Relaxed structures: amorphous Ge22In13Te42Se23

A learned potential made each cell by melting and quenching, and DFT then relaxed it at 0 K.

A cell of the glass, with its volume free (Ge21In12Se22Te40), relaxed in r2SCAN+rVV10:
95
Lattice="14.413 0 0 0 14.413 0 0 0 14.413" pbc="T T T"
Te 7.067 8.959 0.002
Se 14.137 7.558 0.11
Se 13.49 1.434 0.315
In 10.929 2.429 0.259
Ge 5.101 10.633 0.395
Ge 3.618 1.42 0.575
Te 1.029 5.152 0.756
Te 2.564 13.438 0.855
In 11.906 6.3 1.196
Te 9.481 0.066 1.338
Te 8.039 5.192 1.339
Ge 11.394 12.726 1.523
Te 6.07 1.394 1.576
Se 3.428 9.362 1.611
Se 0.368 10.954 1.633
Se 6.042 12.263 1.846
Te 4.808 7.214 1.871
Se 10.48 10.546 1.959
Te 2.539 3.124 2.285
In 0.104 8.554 2.528
Te 10.402 4.122 2.607
In 0.078 1.636 2.705
In 7.891 10.645 2.709
Te 6.168 3.822 2.855
Se 12.579 13.503 3.505
Se 7.748 8.201 3.605
Ge 0.16 12.156 3.608
Te 2.051 14.016 3.591
Te 12.024 7.766 3.679
Te 1.773 6.688 3.813
Te 12.852 3.127 4.453
Se 4.303 10.186 4.694
Se 8.999 12.141 4.839
In 13.704 5.823 4.887
Te 8.265 1.789 5.324
Se 0.391 10.564 5.347
Te 3.911 2.434 5.767
In 3.26 8.048 5.817
Ge 7.343 7.725 5.878
Te 5.318 6.152 6.156
Se 5.478 13.417 6.23
Ge 7.859 13.837 6.191
Se 9.113 6.201 6.341
Te 2.162 4.388 6.592
Ge 5.07 11.103 6.675
Te 1.276 14.343 6.791
Te 11.306 9.406 7.021
Ge 9.385 11.202 7.076
Ge 10.132 2.43 7.22
Te 11.578 0.12 7.335
Ge 0.999 11.818 7.315
Ge 14.235 3.384 7.437
Te 13.804 6.181 7.702
Te 7.091 9.678 7.745
Te 1.56 8.24 8.041
Te 4.771 1.954 8.368
Ge 8.912 13.447 8.538
Te 3.209 10.832 8.573
In 8.687 5.768 8.825
Te 13.361 11.432 8.886
Ge 4.505 4.625 9.01
Se 8.615 1.64 9.12
Ge 2.31 0.534 9.297
Se 0.596 2.441 9.689
Te 11.137 4.555 9.724
In 13.028 0.595 9.752
In 10.715 9.427 9.754
Te 6.51 12.984 9.82
Se 6.793 4.509 10.156
Se 8.775 7.778 10.509
Te 10.436 12.219 10.473
Te 0.341 13.004 10.748
Se 4.849 7.68 10.929
Ge 9.845 2.575 10.967
Ge 3.407 3.88 11.282
Te 1.336 5.618 11.256
Se 12.449 8.614 11.535
Se 11.492 1.142 11.851
In 10.899 6.471 11.908
Ge 6.636 6.296 12.045
Te 6.985 0.087 12.058
Ge 2.894 7.511 12.22
Te 2.77 1.539 12.487
Te 1.804 9.884 12.49
Te 4.075 11.429 12.486
Te 8.382 10.706 12.581
Ge 9.346 13.375 12.979
Ge 0.078 3.425 13.144
Te 8.591 3.368 13.113
Te 4.955 4.458 13.412
Se 12.282 4.625 13.502
In 10.955 9.902 13.609
Te 12.549 12.277 13.652
Se 9.976 7.428 14.234
Ge 3.359 6.286 14.343

A cell of the glass, with its volume free (Ge22In14Se23Te42), relaxed in r2SCAN+rVV10:
101
Lattice="14.7738 0 0 0 14.7738 0 0 0 14.7738" pbc="T T T"
Se 9.722 3.841 0.06
Te 9.52 10.395 0.052
Te 5.309 0.922 0.414
Te 14.098 6.483 0.502
Te 9.062 14.737 0.773
Te 2.239 5.768 0.925
Ge 3.052 14.51 0.944
Se 1.21 1.271 0.996
Te 6.263 11.368 1.466
Te 13.491 9.156 1.561
Se 2.353 10.485 1.708
Ge 6.733 13.929 1.737
Ge 9.744 4.776 2.213
Te 8.858 7.264 2.153
Se 12.37 1.168 2.342
In 2.5 8.023 2.474
Ge 11.736 13.447 2.485
In 11.531 7.831 3.084
Te 1.709 3.917 3.232
Te 12.335 5.055 3.185
Se 3.106 13.756 3.234
In 0.028 0.538 3.253
Te 8.228 3.065 3.415
Te 14.195 12.551 3.497
Te 5.106 8.149 3.554
In 4.219 11.186 3.592
Te 10.461 11.054 3.975
Te 6.997 14.332 4.333
Ge 5.303 5.562 4.528
Se 0.82 7.773 4.5
Ge 3.843 1.034 4.668
Ge 8.143 8.382 4.68
Ge 1.476 5.605 5.224
Te 6.572 11.753 5.318
Te 1.214 1.846 5.361
Se 10.647 8.802 5.397
Ge 8.879 4.039 5.719
Te 11.431 4.512 5.83
Te 2.405 11.165 5.831
Te 10.743 13.384 5.766
Ge 13.275 12.732 5.968
Ge 3.249 8.498 6.154
Te 7.41 6.209 6.309
Se 3.612 5.627 6.386
Se 13.64 10.458 6.725
Se 14.649 5.094 6.876
Se 3.612 14.515 6.892
Te 11.625 1.293 7.137
Se 14.645 14.046 7.343
Ge 4.583 11.922 7.408
Te 8.744 2.155 7.543
Te 5.603 9.225 7.472
Te 5.838 2.976 7.965
Se 9.528 10.975 8.247
Ge 5.255 0.426 8.45
In 0.613 11.761 8.44
Te 1.7 8.353 8.536
Te 7.285 13.624 8.642
In 11.939 10.173 8.746
In 1.57 5.586 8.89
Te 12.081 7.406 9.143
Te 2.064 2.84 9.179
Te 11.177 14.406 9.325
Te 8.277 9.271 9.697
Ge 3.946 9.065 9.819
Te 2.894 11.566 10.027
Te 5.424 6.205 10.168
Se 12.91 3.326 10.277
Ge 5.926 3.608 10.574
Te 9.331 5.212 10.685
Te 13.269 11.732 10.707
Te 4.088 0.092 10.786
Ge 12.517 1.104 10.99
Ge 3.762 2.645 11.145
Ge 10.147 7.697 11.093
Se 0.933 5.865 11.514
In 13.646 7.421 11.522
In 6.982 14.187 11.453
Te 7.842 2.177 11.693
Se 9.571 12.927 11.835
In 0.461 3.223 11.874
Te 0.019 0.294 11.961
Te 0.043 9.91 12.176
In 8.103 10.567 12.249
Se 5.844 11.848 12.223
Ge 11.675 3.931 12.642
Ge 5.402 6.965 12.71
Se 11.107 1.393 12.91
Te 3.379 8.553 13.115
Se 2.795 3.005 13.21
In 8.171 5.31 13.244
Se 7.455 8.035 13.283
Te 11.612 7.076 13.554
Ge 12.218 9.769 13.905
Se 5.687 5.02 14.018
Se 2.466 13.062 13.972
Se 13.81 3.681 14.177
Ge 10.114 12.829 14.153
In 4.136 11.049 14.339
In 13.396 1.006 14.529
Te 12.708 12.866 14.718

A cell of the glass, with its volume free (Ge22In12Se23Te42), relaxed in r2SCAN+rVV10:
99
Lattice="14.6398 0 0 0 14.6398 0 0 0 14.6398" pbc="T T T"
Se 11.41 10.6 0.004
Se 13.615 3.009 0.118
In 2.034 8.239 0.324
Te 10.327 13.178 0.313
Ge 6.514 9.63 0.38
Te 7.429 12.837 0.413
Te 3.99 12.272 0.543
Te 5.924 1.1 0.637
Te 4.393 3.422 0.899
Te 4.73 7.657 0.877
Te 13.929 13.84 0.911
Se 0.358 9.901 1.399
Te 10.043 1.476 1.45
In 2.253 14.252 1.672
Te 1.161 6.003 1.946
Ge 13.45 7.439 2.111
Te 1.987 2.317 2.476
Ge 3.245 10.593 2.821
Te 8.03 4.636 2.914
Te 8.722 9.812 2.984
In 9.929 12.308 3.069
In 12.134 0.977 3.304
Te 12.359 5.031 3.486
Se 5.105 0.464 3.836
In 8.595 1.895 4.005
Se 5.338 11.346 4.108
Te 1.784 12.627 4.062
Se 5.598 8.026 4.212
Se 12.155 13.045 4.194
Te 0.058 1.272 4.385
Te 4.115 4.44 4.53
Se 8.287 13.834 4.5
Ge 6.375 5.74 4.634
Te 10.46 8.393 4.677
Te 2.282 8.253 4.852
Te 14.188 8.688 4.891
Ge 4.194 13.18 5.002
Ge 10.058 5.644 5.054
Se 10.817 2.055 5.481
Ge 5.013 2.198 5.466
Ge 13.424 6.251 5.553
In 10.457 14.115 6.015
Te 0.872 4.814 6.244
Se 7.19 2.739 6.28
Ge 6.3 8.592 6.437
Ge 13.718 2.708 6.508
Te 7.833 10.68 6.836
Te 7.52 6.344 6.909
Se 11.653 6.52 7.078
Se 3.625 1.506 7.235
Te 12.109 10.778 7.202
Ge 10.063 8.983 7.387
In 2.307 9.525 7.352
Ge 4.5 13.905 7.379
Te 1.132 11.997 7.777
Se 6.774 13.885 7.972
Te 0.409 1.053 8.172
Se 4.738 8.972 8.233
Se 4.149 5.274 8.377
Te 11.199 13.061 8.45
Se 0.471 7.98 8.728
In 6.921 1.711 8.847
Te 11.609 3.312 8.856
In 1.598 5.528 8.958
Ge 6.688 10.548 9.366
Te 3.267 12.77 9.351
Se 7.737 4.499 9.525
Se 7.833 8.299 9.94
Ge 13.645 2.15 9.97
Ge 5.416 4.731 10.317
Te 11.754 8.325 10.529
Se 4.982 2.355 10.621
Te 8.981 1.014 10.838
Ge 14.305 8.868 10.912
Te 0.295 4.171 11.079
Te 9.009 11.906 11.081
Te 14.139 11.477 11.158
Ge 8.919 3.567 11.417
Te 11.267 4.682 11.352
Se 5.393 13.729 11.69
Te 12.734 0.419 11.754
Ge 6.747 8.129 11.999
Te 1.713 7.726 12.19
In 10.255 9.737 12.439
Ge 6.893 12.172 12.527
In 6.642 1.381 12.574
Te 5.09 6.146 12.572
Se 5.449 10.137 12.65
Te 2.064 12.055 12.945
Te 2.248 0.655 12.983
Te 2.798 3.513 13.222
Se 7.923 3.741 13.489
Ge 14.378 0.975 13.675
Ge 11.273 2.843 13.71
Se 8.375 8.208 13.752
Ge 0.334 5.196 13.993
Te 12.748 6.975 14.042
In 14.022 11.306 14.042
Te 10.486 5.354 14.433

A cell of the glass, with its volume free (Ge22In14Se23Te42), relaxed in r2SCAN+rVV10:
101
Lattice="14.7165 0 0 0 14.7165 0 0 0 14.7165" pbc="T T T"
Ge 7.987 3.568 0.173
Se 9.331 5.793 0.242
Se 0.713 0.787 0.321
Ge 13.628 11.229 0.442
In 9.902 10.827 0.519
In 3.511 10.822 0.626
Te 2.153 8.321 0.69
Te 4.825 1.423 0.781
Te 12.198 9.146 0.946
Se 9.878 2.156 1.161
Ge 4.988 5.199 1.19
Te 2.347 4.554 1.269
Te 7.951 12.772 1.516
Te 14.02 2.814 1.593
Te 5.12 7.694 1.872
Te 12.733 5.489 2.24
In 1.565 13.848 2.152
Se 0.264 11.587 2.344
Te 4.346 13.751 2.259
Se 6.671 4.044 2.389
Se 8.783 9.315 2.758
In 10.675 3.762 3.025
Ge 7.355 7.481 3.336
Te 1.416 3.065 3.435
Te 3.928 10.87 3.424
In 6.785 10.852 3.645
Se 7.371 1.011 3.733
Ge 8.811 13.857 3.768
Te 11.339 14.541 3.802
Te 8.868 5.54 4.409
Se 0.71 14.649 4.623
Te 12.301 10.724 4.738
Se 3.414 5.569 4.93
In 13.075 5.99 4.959
Se 4.286 1.772 5.288
Te 10.912 2.074 5.398
Se 0.365 7.654 5.373
Ge 3.884 8.023 5.428
Te 6.572 8.425 5.691
Te 8.038 12.291 5.748
In 14.099 12.651 5.657
Te 10.694 7.251 5.8
In 7.914 1.918 6.092
Te 14.152 3.688 6.264
Ge 4.144 3.84 6.37
In 2.685 0.056 6.458
Ge 10.787 12.199 6.485
Te 4.342 12.49 6.527
Ge 13.448 9.102 6.732
Te 6.587 4.335 7.206
In 1.349 5.937 7.322
Te 0.898 10.798 7.293
Se 12.544 13.711 7.596
Se 10.226 4.404 7.711
Te 3.351 8.033 8.173
Te 10.006 10.309 8.213
Se 8.45 0.647 8.296
Se 2.838 3.891 8.355
Ge 12.54 3.972 8.407
Te 0.888 0.465 8.598
Ge 4.959 12.897 9.001
Te 7.657 7.513 9.144
Ge 9.581 2.591 9.206
In 14.172 12.38 9.206
Te 13.802 6.171 9.369
Te 5.124 0.778 9.484
Ge 5.19 6.668 9.531
Ge 5.189 4.017 9.647
Te 12.319 10.014 9.666
Te 11.969 1.938 10.007
Te 7.092 11.697 10.165
Te 3.109 11.758 10.389
Te 2.657 0.908 10.774
Te 10.441 13.536 10.89
Te 7.957 3.573 11.06
Se 10.785 6.381 11.086
Ge 8.43 6.211 11.298
Se 0.655 9.621 11.525
Ge 5.105 10.55 11.529
Ge 14.649 5.138 11.737
Se 2.249 5.466 11.701
Se 14.147 13.117 11.837
Te 5.006 7.961 11.939
Te 14.434 2.617 12.159
Ge 11.819 9.281 12.359
Ge 11.965 11.928 12.354
Te 5.2 0.851 12.749
In 2.181 7.848 12.7
Te 9.172 9.888 12.662
In 6.803 13.237 12.708
Te 9.233 14.589 13.079
Ge 0.461 11.365 13.168
In 11.36 5.215 13.349
Te 5.526 4.942 13.377
Se 13.748 6.379 13.507
Ge 7.536 7.02 13.595
Te 11.937 2.475 13.862
Se 5.842 10.956 13.863
Se 2.34 12.589 13.856
Ge 2.523 2.345 14.171
Se 11.903 12.904 14.702

A cell of the glass, with its volume free (Ge22In12Se23Te42), relaxed in r2SCAN+rVV10:
99
Lattice="14.6748 0 0 0 14.6748 0 0 0 14.6748" pbc="T T T"
In 9.203 4.054 0.203
In 3.416 5.3 0.391
Te 4.615 7.825 0.372
Se 7.537 11.531 0.41
Te 12.809 13.645 1.015
Te 11.59 3.034 1.267
Se 8.368 8.272 1.552
Ge 12.826 11.118 1.629
Te 7.896 0.708 1.782
Te 0.361 2.91 1.842
Se 7.27 4.459 1.945
Se 0.384 10.361 1.902
Se 13.084 6.853 2.046
Te 5.126 14.591 2.476
Te 3.048 3.368 2.582
In 10.828 8.263 2.583
Te 2.105 13.813 2.751
Ge 4.37 8.09 2.945
Ge 7.813 6.492 2.974
Te 11.04 14.375 2.964
Se 2.184 6.999 3.083
In 11.924 4.863 3.329
Te 4.18 10.637 3.434
In 14.625 8.435 3.589
Te 11.43 10.718 3.755
Ge 0.122 2.133 4.406
Se 5.942 7.006 4.416
Te 9.863 6.402 4.65
Te 12.985 0.153 4.922
Te 9.52 2.367 4.934
Te 2.612 4.859 4.941
Se 7.897 10.93 4.919
In 2.433 0.458 5.127
Ge 5.906 3.255 5.097
Ge 14.408 12.441 5.076
Se 13.363 3.929 5.304
Ge 5.639 11.076 5.546
Se 13.651 7.793 5.924
Se 1.971 9.947 6.114
Te 7.37 1.066 6.156
Te 4.851 13.502 6.207
Te 3.663 2.601 6.522
Te 10.265 13.523 6.94
In 11.35 2.915 6.994
Te 6.773 4.89 7.132
Ge 8.929 11.288 7.053
Te 0.875 13.857 7.14
Te 10.607 9.248 7.159
Ge 14.59 9.6 7.186
Te 12.825 11.531 7.297
In 2.924 11.945 7.687
Te 0.94 5.996 7.947
Te 5.224 9.909 7.933
Te 11.275 5.564 8.018
Se 13.006 1.359 8.33
Ge 7.259 2.674 8.331
Se 8.568 7.994 8.301
Te 7.122 11.687 8.945
Ge 13.483 5.166 9.278
Te 9.608 2.242 9.453
Se 0.485 9.399 9.623
Te 1.582 2.242 9.701
Te 9.667 14.112 9.702
Te 2.838 5.809 9.901
Ge 13.719 2.82 10.06
Te 5.535 1.979 10.162
Ge 9.569 8.001 10.49
Te 3.372 12.977 10.478
Te 10.993 10.304 10.594
Te 13.818 13.602 10.724
Ge 2.128 8.094 10.927
Ge 1.485 0.02 11.047
Se 6.944 5.614 11.273
Ge 10.237 5.576 11.292
Se 4.108 9.296 11.28
Te 12.945 6.379 11.575
In 13.433 9.36 11.858
Ge 6.689 3.424 12.07
Te 7.669 8.979 12.075
Ge 2.952 2.91 12.323
Te 12.873 2.429 12.481
In 2.387 10.963 12.475
Se 8.678 2.453 12.889
Te 14.376 12.021 12.891
Te 9.954 13.697 12.917
Se 6.081 14.13 12.871
Se 1.077 8.471 13.072
In 9.598 10.854 13.195
Ge 5.763 11.551 13.2
Se 1.532 4.75 13.321
Se 1.849 0.777 13.369
Ge 7.478 6.737 13.636
Se 10.029 6.3 13.713
Ge 13.535 4.642 13.882
Te 5.126 3.068 14.204
Te 11.733 9.459 14.507
Ge 7.884 13.822 14.458
Se 3.669 11.737 14.633
In 4.031 14.434 14.594

A cell of the glass, with its volume free (Ge22In14Se23Te42), relaxed in r2SCAN+rVV10:
101
Lattice="14.796 0 0 0 14.796 0 0 0 14.796" pbc="T T T"
Te 4.024 3.828 0.056
In 2.869 13.228 0.132
Ge 5.089 9.865 0.264
Se 0.121 2.858 0.626
Se 0.685 6.787 0.936
Te 8.051 4.585 1.198
Se 1.296 11.395 1.238
Ge 6.359 2.251 1.389
Te 11.721 5.335 1.491
Ge 5.755 6.148 1.774
In 2.065 4.645 1.865
Te 4.293 0.086 1.96
Te 8.463 0.39 1.987
Ge 12.019 9.778 1.977
Ge 6.438 13.181 2.124
In 14.344 13.233 2.078
Te 11.552 12.401 2.157
Te 9.707 8.588 2.441
Ge 13.81 6.341 2.598
Te 11.623 1.629 2.79
Ge 14.101 2.372 2.829
Te 4.907 10.515 2.762
Se 0.802 0.523 3.129
Se 4.276 4.829 3.424
Te 2.794 8.891 3.411
Te 8.532 10.855 3.553
Se 6.855 7.352 3.76
Te 13.578 8.685 3.864
Te 0.143 4.513 4.261
Ge 7.892 0.476 4.532
Se 6.681 13.202 4.686
Se 6.224 2.181 4.833
Te 9.712 4.609 4.821
Se 14.213 12.189 4.847
Ge 11.911 12.72 4.766
In 10.907 7.399 4.922
Se 2.787 12.836 4.986
In 4.309 0.184 5.143
Ge 11.767 0.383 5.112
In 4.322 7.075 5.071
Ge 7.807 6.172 5.629
Se 2.315 2.043 5.778
Te 10.284 11.027 5.901
In 0.71 14.432 5.888
Te 9.591 0.962 6.418
Te 5.193 9.586 6.44
Se 13.437 1.21 6.491
Te 2.079 6.008 6.541
Se 8.888 8.152 6.55
Te 12.667 6.471 6.946
Se 6.08 5.369 6.959
Te 0.497 9.867 7.126
Ge 11.213 4.125 7.208
In 2.92 11.317 7.219
In 6.053 2.594 7.638
Se 5.04 0.022 7.717
Ge 2.303 2.428 8.149
Se 1.238 13.512 8.433
Te 11.823 10.703 8.536
Te 1.459 7.771 8.572
Te 0.185 3.874 8.672
In 10.692 7.791 8.727
Te 8.05 12.964 8.82
Ge 2.949 0.217 8.97
Se 4.049 3.791 9.015
Te 9.312 5.164 8.971
In 5.965 9.702 9.083
Se 4.392 11.831 9.449
Te 11.248 0.734 9.813
Ge 9.706 11.323 9.935
Se 7.368 2.113 9.999
Te 8.408 9.064 10.34
Ge 8.759 0.155 10.356
Se 4.353 8.4 10.774
Te 14.333 2.407 10.947
Te 12.496 7.549 10.981
Te 4.085 0.042 11.29
Ge 4.857 2.686 11.363
Ge 11.736 2.746 11.38
Ge 9.936 4.423 11.416
Te 0.577 10.339 11.404
Te 6.258 5.523 11.579
In 3.268 10.719 11.571
Te 1.765 6.009 12.036
Te 10.603 12.316 12.155
Se 8.744 14.053 12.614
Te 2.274 3.37 12.741
Te 10.609 6.579 12.7
Ge 5.499 7.646 12.759
Te 1.43 14.534 12.88
In 7.934 3.911 13.223
Ge 14.235 6.515 13.358
Te 6.628 1.423 13.583
Se 4.717 11.826 13.574
Se 11.679 2.415 13.77
In 14.506 11.276 13.852
Te 7.326 8.988 14.044
Te 13.635 13.968 14.105
Ge 13.191 4.27 14.302
Te 12.496 9.344 14.328
Te 3.451 7.959 14.38
